Relaxed crystal structures

As4S4 (C2/c), relaxed in r2SCAN:
{"group": "C2/c", "cell": {"a": 10.269, "b": 9.594, "c": 9.093, "beta": 102.29}, "sites": [["As", "8f", 0.0018, 0.2067, 0.4415], ["As", "8f", 0.1567, 0.3996, 0.3691], ["S", "4e", 0, 0.0599, 0.25], ["S", "4e", 0, 0.5472, 0.25], ["S", "8f", 0.1955, 0.3035, 0.1591]]}
